Relaxed point defects in Fe (Fm-3m)

Each is one defect in a periodic cell, named by the atoms that it adds and removes. Nearby atoms may have rearranged, and its site needn't be the most stable one. Unless it was free, the lattice is the bulk crystal's, which may come from another functional.

One interstitial H atom (Fe8H, net moment 22 μB), relaxed in r2SCAN with the lattice free:
9
Lattice="3.6616 0 -3.6616 -3.6616 -3.6616 0 0 3.6616 -3.6616" pbc="T T T"
Fe -0.017 -0.019 -7.28
Fe 1.814 1.812 -7.305
Fe -0.017 -1.825 -5.474
Fe -1.823 -0.019 -5.474
Fe 1.79 -0.019 -5.474
Fe -0.017 1.787 -5.474
Fe -0.017 -0.019 -3.668
Fe 1.814 1.812 -3.643
H -0.017 -0.019 -1.812
